Relaxed surfaces of Lu2Tl3AlCl18 (P21212)

Miller indices refer to the conventional cell with roughly a = 6.6 Å, b = 6.2 Å, c = 36.0 Å. A slab's termination, or an adsorbate's site, needn't be the most stable one. Unless it was free, the lattice is the bulk crystal's, which may come from another functional.

A (001) slab (2 Al, 36 Cl, 4 Lu and 6 Tl atoms), relaxed in r2SCAN:
48
Lattice="6.2149 0 0 0 6.5771 0 0 0 49.1615" pbc="T T F"
Cl 5.174 1.499 7.613
Cl 1.041 5.078 7.613
Al 0 0 8.605
Cl 1.39 0.934 10.123
Cl 4.825 5.644 10.123
Lu 0 0 12.111
Cl 4.732 2.117 12.271
Cl 1.483 4.46 12.271
Cl 1.496 1.151 13.893
Cl 4.719 5.426 13.893
Tl 0 3.289 14.083
Cl 4.744 2.29 15.993
Cl 1.471 4.287 15.993
Tl 0 3.289 17.911
Cl 1.491 1.159 18.042
Cl 4.724 5.418 18.042
Cl 4.726 2.126 19.734
Cl 1.489 4.451 19.734
Tl 0 0 19.864
Cl 1.421 1.007 21.821
Cl 4.794 5.57 21.821
Cl 4.658 2.111 23.709
Cl 1.557 4.466 23.709
Lu 0 0 23.754
Lu 3.107 3.289 25.407
Cl 1.551 1.178 25.452
Cl 4.664 5.4 25.452
Cl 4.528 2.282 27.341
Cl 1.687 4.295 27.341
Tl 3.107 3.289 29.298
Cl 1.618 1.162 29.427
Cl 4.597 5.415 29.427
Cl 4.598 2.13 31.12
Cl 1.617 4.448 31.12
Tl 3.107 0 31.251
Cl 1.636 0.999 33.169
Cl 4.579 5.578 33.169
Tl 3.107 0 35.079
Cl 4.603 2.137 35.269
Cl 1.612 4.44 35.269
Cl 1.625 1.172 36.891
Cl 4.59 5.405 36.891
Lu 3.107 3.289 37.05
Cl 4.498 2.355 39.039
Cl 1.717 4.222 39.039
Al 3.107 3.289 40.556
Cl 2.067 1.79 41.549
Cl 4.148 4.788 41.549

A (001) slab (4 Al, 72 Cl, 8 Lu and 12 Tl atoms), relaxed in r2SCAN with the first 54 atoms held:
96
Lattice="6.2149 0 0 0 6.5771 0 0 0 85.2802" pbc="T T F"
Cl 4.658 2.111 23.71
Cl 1.557 4.466 23.71
Lu 0 0 23.754
Lu 3.107 3.289 25.407
Cl 1.551 1.177 25.452
Cl 4.664 5.4 25.452
Cl 4.529 2.282 27.341
Cl 1.686 4.295 27.341
Tl 3.107 3.289 29.298
Cl 1.618 1.162 29.427
Cl 4.597 5.415 29.427
Cl 4.598 2.13 31.12
Cl 1.616 4.447 31.12
Tl 3.107 0 31.251
Cl 1.637 0.998 33.17
Cl 4.578 5.579 33.17
Tl 3.107 0 35.082
Cl 4.603 2.137 35.273
Cl 1.612 4.44 35.273
Cl 1.624 1.173 36.893
Cl 4.591 5.404 36.893
Lu 3.107 3.289 37.055
Cl 4.495 2.352 39.043
Cl 1.72 4.226 39.043
Al 3.107 3.289 40.559
Cl 2.054 1.79 41.542
Cl 4.161 4.787 41.542
Cl 5.161 1.498 43.739
Cl 1.054 5.079 43.739
Al 0 0 44.722
Cl 1.388 0.937 46.237
Cl 4.827 5.64 46.237
Lu 0 0 48.225
Cl 4.731 2.116 48.387
Cl 1.483 4.461 48.387
Cl 1.495 1.152 50.008
Cl 4.719 5.425 50.008
Tl 0 3.289 50.199
Cl 4.745 2.29 52.11
Cl 1.47 4.287 52.11
Tl 0 3.289 54.029
Cl 1.491 1.159 54.16
Cl 4.724 5.418 54.16
Cl 4.726 2.127 55.853
Cl 1.489 4.45 55.853
Tl 0 0 55.982
Cl 1.421 1.007 57.939
Cl 4.794 5.571 57.939
Cl 4.658 2.111 59.828
Cl 1.557 4.466 59.828
Lu 0 0 59.873
Lu 3.107 3.289 61.526
Cl 1.551 1.177 61.571
Cl 4.664 5.4 61.571
Cl 5.174 1.499 7.613
Cl 1.041 5.078 7.613
Al 0 0 8.605
Cl 1.39 0.934 10.123
Cl 4.825 5.644 10.123
Lu 0 0 12.111
Cl 4.732 2.117 12.271
Cl 1.483 4.46 12.271
Cl 1.496 1.151 13.893
Cl 4.719 5.426 13.893
Tl 0 3.289 14.083
Cl 4.744 2.29 15.993
Cl 1.471 4.287 15.993
Tl 0 3.289 17.911
Cl 1.491 1.159 18.042
Cl 4.724 5.418 18.042
Cl 4.726 2.126 19.734
Cl 1.489 4.451 19.734
Tl 0 0 19.864
Cl 1.421 1.007 21.821
Cl 4.794 5.57 21.821
Cl 4.528 2.282 63.459
Cl 1.687 4.295 63.459
Tl 3.107 3.289 65.417
Cl 1.618 1.162 65.546
Cl 4.597 5.415 65.546
Cl 4.598 2.13 67.238
Cl 1.617 4.448 67.238
Tl 3.107 0 67.369
Cl 1.636 0.999 69.288
Cl 4.579 5.578 69.288
Tl 3.107 0 71.198
Cl 4.603 2.137 71.387
Cl 1.612 4.44 71.387
Cl 1.625 1.172 73.009
Cl 4.59 5.405 73.009
Lu 3.107 3.289 73.169
Cl 4.498 2.355 75.157
Cl 1.717 4.222 75.157
Al 3.107 3.289 76.675
Cl 2.067 1.79 77.667
Cl 4.148 4.788 77.667
